Relaxed structures: In0.0625Al0.9375N/In0.0625Al0.25Ga0.6875N on GaN(0001)

Each layer is strained to the substrate's lattice, and an alloy is one quasirandom cell.

A superlattice of the two layers (Al27Ga18In3N48), relaxed in r2SCAN:
96
Lattice="6.364 0 0 -3.182 5.5114 0 0 0 30.4359" pbc="T T T"
N 1.719 0.847 0.592
N 4.645 0.844 0.61
N 0.003 3.824 0.607
N 3.179 3.677 0.694
In 0.003 1.837 1.249
Al 3.18 1.824 1.238
Al -1.58 4.603 1.236
Al 1.579 4.601 1.247
N 3.181 1.832 3.155
N -1.586 4.598 3.154
N 1.585 4.597 3.16
N 0 1.838 3.373
Al 3.182 3.675 3.725
Al 1.607 0.91 3.789
Al 4.756 0.911 3.788
Al -0.001 3.694 3.788
N 3.183 3.675 5.621
N 1.604 0.912 5.674
N 4.76 0.912 5.673
N -0.001 3.69 5.673
Al 0 1.838 6.214
Al 3.182 1.847 6.224
Al -1.599 4.589 6.224
Al 1.599 4.589 6.223
N 0 1.838 8.127
N 3.182 1.854 8.103
N -1.605 4.585 8.103
N 1.605 4.585 8.102
Al 1.611 0.908 8.659
Al 4.753 0.907 8.659
Al 0 3.698 8.659
Al 3.182 3.675 8.704
N 1.72 0.845 10.533
N 4.645 0.845 10.534
N 0.001 3.823 10.534
N 3.182 3.675 10.618
In 0.001 1.837 11.186
Al 3.182 1.822 11.179
Al -1.577 4.601 11.178
Al 1.578 4.601 11.18
N 3.182 1.83 13.095
N -1.585 4.597 13.095
N 1.585 4.597 13.096
N 0 1.837 13.301
Al 1.606 0.91 13.725
Al 4.759 0.911 13.725
Al -0.001 3.691 13.723
Al 3.183 3.674 13.657
N 1.57 0.931 15.613
N 4.794 0.933 15.612
N -0.002 3.649 15.609
N 3.184 3.673 15.554
Al 0.001 1.838 16.188
Ga 3.181 1.842 16.225
Ga -1.594 4.59 16.223
Ga 1.595 4.589 16.212
N 0.002 1.839 18.103
N 3.18 1.843 18.18
N -1.594 4.59 18.175
N 1.594 4.588 18.156
Ga 1.581 0.922 18.786
Ga 4.782 0.916 18.765
Ga 0.006 3.669 18.777
Ga 3.176 3.68 18.802
N 4.777 0.869 20.717
N 0.01 3.713 20.743
N 1.588 0.88 20.758
N 3.173 3.716 20.762
Ga -0.019 1.845 21.33
Ga 3.202 1.84 21.329
Al -1.587 4.572 21.315
Al 1.588 4.595 21.349
N -1.584 4.481 23.191
N -0.128 1.868 23.268
N 3.31 1.862 23.274
N 1.586 4.637 23.274
In 1.587 0.909 23.947
Al 4.777 0.923 23.919
Ga -0.006 3.669 23.914
Ga 3.188 3.674 23.89
N 4.814 0.941 25.847
N -0.002 3.632 25.9
N 3.184 3.677 25.857
N 1.554 0.939 26.073
Ga 3.204 1.85 26.526
Ga -1.596 4.572 26.544
Ga 1.594 4.598 26.491
Al -0.02 1.843 26.552
N -0.017 1.845 28.469
N 3.191 1.857 28.478
N -1.604 4.578 28.489
N 1.599 4.592 28.454
Ga 1.602 0.915 29.072
Ga 4.755 0.909 29.101
Ga 0.002 3.695 29.098
Ga 3.175 3.678 29.141

A superlattice of the two layers (Al29Ga17In2N48), relaxed in r2SCAN:
96
Lattice="6.364 0 0 -3.182 5.5114 0 0 0 30.4359" pbc="T T T"
N -1.591 4.596 0.619
N 1.587 4.595 0.625
N -0.002 1.838 0.679
N 3.179 1.835 0.677
Al 1.588 0.914 1.221
Al 4.772 0.915 1.22
Al -0.003 3.68 1.21
Al 3.18 3.681 1.201
N 1.587 0.918 3.117
N 4.773 0.918 3.116
N -0.002 3.677 3.111
N 3.181 3.679 3.093
Al -0.002 1.839 3.692
Al 3.181 1.846 3.669
Al -1.598 4.591 3.676
Al 1.595 4.591 3.675
N -0.001 1.84 5.604
N 3.181 1.85 5.561
N -1.601 4.588 5.565
N 1.6 4.588 5.564
Al 1.612 0.909 6.133
Al 4.751 0.908 6.132
Al -0.001 3.7 6.135
Al 3.181 3.675 6.164
N 1.719 0.847 8.015
N 4.645 0.847 8.015
N 0 3.824 8.017
N 3.182 3.676 8.089
In 0 1.838 8.68
Al 3.182 1.826 8.663
Al -1.58 4.601 8.663
Al 1.581 4.601 8.664
N 3.183 1.834 10.587
N -1.587 4.597 10.587
N 1.588 4.597 10.589
N 0.001 1.838 10.807
Al 1.611 0.909 11.225
Al 4.755 0.91 11.225
Al 0 3.697 11.223
Al 3.184 3.675 11.169
N 1.607 0.911 13.116
N 4.759 0.912 13.116
N 0 3.692 13.113
N 3.185 3.674 13.08
Al 0.003 1.839 13.65
Al 3.182 1.841 13.683
Al -1.592 4.592 13.681
Al 1.595 4.591 13.672
N 0.004 1.839 15.561
N 3.182 1.843 15.58
N -1.593 4.59 15.576
N 1.597 4.588 15.559
Ga 1.591 0.918 16.221
Ga 4.777 0.912 16.198
Ga 0.008 3.676 16.213
Ga 3.178 3.679 16.227
N 1.593 0.879 18.198
N 4.776 0.868 18.155
N 0.012 3.716 18.185
N 3.175 3.716 18.196
Ga -0.016 1.844 18.772
Ga 3.204 1.841 18.776
Al -1.587 4.571 18.76
Al 1.592 4.594 18.793
N -1.586 4.479 20.642
N -0.126 1.865 20.718
N 3.313 1.863 20.727
N 1.59 4.634 20.726
In 1.591 0.907 21.404
Al 4.778 0.92 21.376
Ga -0.005 3.668 21.366
Ga 3.19 3.672 21.354
N 4.811 0.938 23.31
N 3.186 3.674 23.334
N -0.002 3.632 23.357
N 1.556 0.936 23.536
Al -0.019 1.842 24.008
Ga 3.204 1.842 24.007
Ga -1.589 4.572 24.018
Ga 1.59 4.596 23.963
N -0.019 1.847 25.917
N 1.587 4.594 25.938
N 3.189 1.846 25.973
N -1.595 4.581 25.973
Ga 1.579 0.922 26.558
Ga 4.774 0.916 26.588
Ga 0 3.674 26.593
Ga 3.174 3.681 26.603
N 1.585 0.879 28.532
N 4.772 0.875 28.549
N 0 3.715 28.568
N 3.176 3.717 28.576
Ga 3.176 1.835 29.147
Al -1.593 4.594 29.146
Ga -0.001 1.837 29.152
Al 1.587 4.592 29.157
